Relaxed structures: ZrS2 on MoSSe

In the stack, the two sheets are strained by up to about 3% to share a cell.

The stack (Mo4S10Se4Zr3), relaxed in r2SCAN+rVV10:
21
Lattice="6.4256 0 0 -3.2128 5.5648 0 0 0 23.5288" pbc="T T F"
S 0 1.855 6.99
S 3.213 1.855 6.99
S -1.606 4.638 6.99
S 1.607 4.637 6.99
Mo 0 0 8.522
Mo 3.214 0.001 8.522
Mo -1.607 2.783 8.522
Mo 1.606 2.781 8.522
Se -0.003 1.855 10.229
Se 3.214 1.855 10.23
Se -1.605 4.641 10.223
Se 1.607 4.634 10.226
S 4.593 0.172 13.656
S 1.38 2.025 13.654
S -1.834 3.877 13.658
Zr 0.31 0.17 15.087
Zr 3.523 2.025 15.088
Zr 0.31 3.879 15.088
S 2.452 0.17 16.516
S -0.76 2.025 16.517
S 2.452 3.88 16.517
